Relaxed crystal structures

Li5Au2Ge2 (P-3m1), relaxed in r2SCAN:
{"group": "P-3m1", "cell": {"a": 4.388, "c": 8.191}, "sites": [["Li", "1a", 0, 0, 0], ["Li", "2d", "1/3", "2/3", 0.1202], ["Li", "2d", "1/3", "2/3", 0.4382], ["Au", "2c", 0, 0, 0.307], ["Ge", "2d", "1/3", "2/3", 0.7679]]}

Li2CoGe3 (P63/mmc), relaxed in r2SCAN:
{"group": "P6_3/mmc", "cell": {"a": 5.235, "c": 7.587}, "sites": [["Co", "2a", 0, 0, 0], ["Ge", "6h", 0.1669, 0.3338, 0.25], ["Li", "4f", "1/3", "2/3", 0.5548]]}

Li3Ni3SnGe (R3m), relaxed in r2SCAN:
{"group": "R3m", "cell": {"a": 4.11, "c": 20.533}, "sites": [["Sn", "3a", 0, 0, 0], ["Ni", "3a", 0, 0, 0.1348], ["Li", "3a", 0, 0, 0.2528], ["Li", "3a", 0, 0, 0.3861], ["Ge", "3a", 0, 0, 0.5064], ["Ni", "3a", 0, 0, 0.6202], ["Li", "3a", 0, 0, 0.7525], ["Ni", "3a", 0, 0, 0.8721]]}

Li4Ru5Ge3 (P3m1), relaxed in r2SCAN:
{"group": "P3m1", "cell": {"a": 4.176, "c": 10.142}, "sites": [["Ge", "1a", 0, 0, 0], ["Li", "1b", "1/3", "2/3", 0.0874], ["Li", "1c", "2/3", "1/3", 0.1667], ["Ru", "1a", 0, 0, 0.2515], ["Ge", "1b", "1/3", "2/3", 0.3431], ["Ru", "1c", "2/3", "1/3", 0.4174], ["Li", "1a", 0, 0, 0.5031], ["Ru", "1b", "1/3", "2/3", 0.5914], ["Ge", "1c", "2/3", "1/3", 0.6673], ["Ru", "1a", 0, 0, 0.753], ["Li", "1b", "1/3", "2/3", 0.8401], ["Ru", "1c", "2/3", "1/3", 0.9187]]}

Li4Ni3Cu2Ge3 (P3m1), relaxed in r2SCAN:
{"group": "P3m1", "cell": {"a": 4.056, "c": 9.929}, "sites": [["Ge", "1a", 0, 0, 0], ["Li", "1b", "1/3", "2/3", 0.087], ["Li", "1c", "2/3", "1/3", 0.1635], ["Ni", "1a", 0, 0, 0.2548], ["Ge", "1b", "1/3", "2/3", 0.3394], ["Cu", "1c", "2/3", "1/3", 0.4135], ["Li", "1a", 0, 0, 0.5032], ["Ni", "1b", "1/3", "2/3", 0.5876], ["Ge", "1c", "2/3", "1/3", 0.6653], ["Cu", "1a", 0, 0, 0.7532], ["Li", "1b", "1/3", "2/3", 0.8377], ["Ni", "1c", "2/3", "1/3", 0.9134]]}

Li3Ni3Ge2 (P-4m2), relaxed in r2SCAN:
{"group": "P-4m2", "cell": {"a": 4.027, "c": 5.694}, "sites": [["Li", "1a", 0, 0, 0], ["Ni", "1b", 0.5, 0.5, 0], ["Ni", "1c", 0.5, 0.5, 0.5], ["Ni", "1d", 0, 0, 0.5], ["Ge", "2g", 0, 0.5, 0.2616], ["Li", "2g", 0, 0.5, 0.7495]]}
